Relaxed crystal structures

Mg7PtMo16O32 (P1), relaxed in r2SCAN+U:
{"group": "P1", "cell": {"a": 8.669, "b": 10.94, "c": 10.782, "alpha": 69.49, "beta": 66.61, "gamma": 113.69}, "sites": [["Pt", "1a", 0.2081, 0.5658, 0.315], ["Mg", "1a", 0.7507, 0.8124, 0.5621], ["Mg", "1a", 0.7601, 0.4424, 0.6836], ["Mg", "1a", 0.2517, 0.6849, 0.9418], ["Mg", "1a", 0.2511, 0.0629, 0.8108], ["Mg", "1a", 0.7483, 0.3148, 0.0641], ["Mg", "1a", 0.7435, 0.9292, 0.1923], ["Mg", "1a", 0.2515, 0.1947, 0.4375], ["Mo", "1a", -0.0059, 0.2442, 0.2444], ["Mo", "1a", 0.5055, 0.501, 0.5025], ["Mo", "1a", 0.4982, 0.9978, 0.5026], ["Mo", "1a", -0.0053, 0.249, 0.7535], ["Mo", "1a", 0.745, 0.1163, 0.6285], ["Mo", "1a", 0.2452, 0.3726, 0.8693], ["Mo", "1a", 0.7464, 0.875, 0.8759], ["Mo", "1a", 0.2488, 0.6289, 0.6319], ["Mo", "1a", -0.0123, 0.7482, 0.76], ["Mo", "1a", 0.5118, 0.0078, 0.9972], ["Mo", "1a", 0.4942, 0.494, 0.0014], ["Mo", "1a", 0.0086, 0.7571, 0.2467], ["Mo", "1a", 0.756, 0.6246, 0.1263], ["Mo", "1a", 0.257, 0.8912, 0.379], ["Mo", "1a", 0.7548, 0.3752, 0.3758], ["Mo", "1a", 0.2522, 0.1269, 0.1212], ["O", "1a", 0.5274, 0.6282, 0.1019], ["O", "1a", 0.0021, 0.378, 0.8659], ["O", "1a", 0.4892, 0.3745, 0.8794], ["O", "1a", 0.9895, 0.1229, 0.6396], ["O", "1a", 0.0144, 0.6444, 0.6223], ["O", "1a", 0.5027, 0.8843, 0.8798], ["O", "1a", 0.9803, 0.339, 0.3816], ["O", "1a", 0.4921, 0.6175, 0.6263], ["O", "1a", 0.7363, 0.745, 0.7651], ["O", "1a", 0.2478, 0.496, 0.5293], ["O", "1a", 0.7583, 1.0014, 0.9895], ["O", "1a", 0.2464, 0.756, 0.7466], ["O", "1a", 0.7478, 0.2407, 0.7461], ["O", "1a", 0.2451, 0.4863, 0.9976], ["O", "1a", 0.7533, 0.0074, 0.4963], ["O", "1a", 0.2519, 0.2582, 0.7441], ["O", "1a", 0.5118, 0.1281, 0.6117], ["O", "1a", 0.0133, 0.8806, 0.3637], ["O", "1a", 0.4885, 0.8717, 0.3886], ["O", "1a", 0.9957, 0.6236, 0.138], ["O", "1a", 0.009, 0.1313, 0.1174], ["O", "1a", 0.5158, 0.3888, 0.3741], ["O", "1a", 0.9846, 0.8649, 0.8836], ["O", "1a", 0.4954, 0.1226, 0.1231], ["O", "1a", 0.7382, 0.2456, 0.2649], ["O", "1a", 0.257, 1.003, 0.0061], ["O", "1a", 0.7636, 0.5077, 0.4849], ["O", "1a", 0.2457, 0.2473, 0.241], ["O", "1a", 0.7494, 0.7373, 0.2542], ["O", "1a", 0.2403, 0.993, 0.5174], ["O", "1a", 0.7453, 0.5058, 1.0045], ["O", "1a", 0.2696, 0.7895, 0.2489]]}

Mg7SnMo16O32 (I-42m), relaxed in r2SCAN+U:
{"group": "I-42m", "cell": {"a": 8.872, "c": 17.517}, "sites": [["Mg", "2a", 0, 0, 0], ["Mg", "4d", 0, 0.5, 0.25], ["Mg", "8i", 0.246, 0.246, 0.376], ["Sn", "2b", 0, 0, 0.5], ["Mo", "8i", 0.1255, 0.1255, 0.1858], ["Mo", "8i", 0.1275, 0.1275, 0.694], ["Mo", "16j", 0.1156, 0.3721, 0.0645], ["O", "8i", 0.1157, 0.1157, 0.3089], ["O", "8i", 0.1169, 0.1169, 0.8167], ["O", "8i", 0.1303, 0.1303, 0.0637], ["O", "8i", 0.149, 0.149, 0.5746], ["O", "16j", 0.1141, 0.3734, 0.4417], ["O", "16j", 0.1299, 0.3673, 0.1874]]}

Mg7CoMo16O32 (I-42m), relaxed in r2SCAN+U:
{"group": "I-42m", "cell": {"a": 8.806, "c": 17.476}, "sites": [["Mg", "2a", 0, 0, 0], ["Mg", "4d", 0, 0.5, 0.25], ["Mg", "8i", 0.2496, 0.2496, 0.3752], ["Co", "2b", 0, 0, 0.5], ["Mo", "8i", 0.1264, 0.1264, 0.189], ["Mo", "8i", 0.1263, 0.1263, 0.6891], ["Mo", "16j", 0.1263, 0.3736, 0.561], ["O", "8i", 0.1173, 0.1173, 0.3114], ["O", "8i", 0.1174, 0.1174, 0.8116], ["O", "8i", 0.1304, 0.1304, 0.0659], ["O", "8i", 0.1307, 0.1307, 0.5664], ["O", "16j", 0.1172, 0.3827, 0.9385], ["O", "16j", 0.1303, 0.3696, 0.684]]}

Mg7MnMo16O32 (I-42m), relaxed in r2SCAN+U:
{"group": "I-42m", "cell": {"a": 8.791, "c": 17.603}, "sites": [["Mg", "2a", 0, 0, 0], ["Mg", "4d", 0, 0.5, 0.25], ["Mg", "8i", 0.2482, 0.2482, 0.3759], ["Mn", "2b", 0, 0, 0.5], ["Mo", "8i", 0.1262, 0.1262, 0.1887], ["Mo", "8i", 0.1275, 0.1275, 0.69], ["Mo", "16j", 0.1207, 0.3736, 0.0633], ["O", "8i", 0.117, 0.117, 0.3106], ["O", "8i", 0.1182, 0.1182, 0.8122], ["O", "8i", 0.13, 0.13, 0.0667], ["O", "8i", 0.1364, 0.1364, 0.5689], ["O", "16j", 0.1172, 0.3765, 0.4417], ["O", "16j", 0.1284, 0.3697, 0.1851]]}

Mg7RhMo16O32 (I-42m), relaxed in r2SCAN+U:
{"group": "I-42m", "cell": {"a": 8.841, "c": 17.451}, "sites": [["Mg", "2a", 0, 0, 0], ["Mg", "4d", 0, 0.5, 0.25], ["Mg", "8i", 0.2466, 0.2466, 0.376], ["Rh", "2b", 0, 0, 0.5], ["Mo", "8i", 0.1262, 0.1262, 0.186], ["Mo", "8i", 0.1263, 0.1263, 0.692], ["Mo", "16j", 0.1192, 0.3735, 0.0639], ["O", "8i", 0.1166, 0.1166, 0.3092], ["O", "8i", 0.117, 0.117, 0.8152], ["O", "8i", 0.1315, 0.1315, 0.0633], ["O", "8i", 0.1427, 0.1427, 0.5707], ["O", "16j", 0.1156, 0.3763, 0.4411], ["O", "16j", 0.1311, 0.3687, 0.1869]]}

PbMg7Mo16O32 (I-42m), relaxed in r2SCAN+U:
{"group": "I-42m", "cell": {"a": 8.879, "c": 17.541}, "sites": [["Pb", "2a", 0, 0, 0], ["Mg", "2b", 0, 0, 0.5], ["Mg", "4d", 0, 0.5, 0.25], ["Mg", "8i", 0.2461, 0.2461, 0.1241], ["Mo", "8i", 0.1252, 0.1252, 0.314], ["Mo", "8i", 0.1281, 0.1281, 0.8054], ["Mo", "16j", 0.1146, 0.3716, 0.4353], ["O", "8i", 0.1154, 0.1154, 0.1908], ["O", "8i", 0.1169, 0.1169, 0.6829], ["O", "8i", 0.1298, 0.1298, 0.4359], ["O", "8i", 0.1523, 0.1523, 0.9236], ["O", "16j", 0.1135, 0.3722, 0.058], ["O", "16j", 0.1293, 0.3667, 0.3124]]}

PbO (P4/nmm), relaxed in r2SCAN+U:
{"group": "P4/nmm", "origin": 2, "cell": {"a": 3.987, "c": 5.334}, "sites": [["Pb", "2c", 0.25, 0.25, 0.2227], ["O", "2a", 0.75, 0.25, 0]]}

Mg7CrMo16O32 (I222), relaxed in r2SCAN+U:
{"group": "I222", "cell": {"a": 8.652, "b": 8.932, "c": 17.605}, "sites": [["Mg", "2a", 0, 0, 0], ["Mg", "4j", 0, 0.5, 0.2491], ["Mg", "8k", 0.2493, 0.2484, 0.6236], ["Cr", "2c", 0, 0, 0.5], ["Mo", "8k", 0.1229, 0.3771, 0.4356], ["Mo", "8k", 0.1246, 0.3745, 0.9363], ["Mo", "8k", 0.1258, 0.1262, 0.3094], ["Mo", "8k", 0.127, 0.1245, 0.8121], ["O", "8k", 0.1215, 0.1147, 0.6899], ["O", "8k", 0.1207, 0.1156, 0.1872], ["O", "8k", 0.1233, 0.3853, 0.0582], ["O", "8k", 0.1247, 0.383, 0.5576], ["O", "8k", 0.1257, 0.1396, 0.4302], ["O", "8k", 0.1258, 0.3663, 0.3136], ["O", "8k", 0.127, 0.3648, 0.8145], ["O", "8k", 0.1289, 0.1345, 0.934]]}
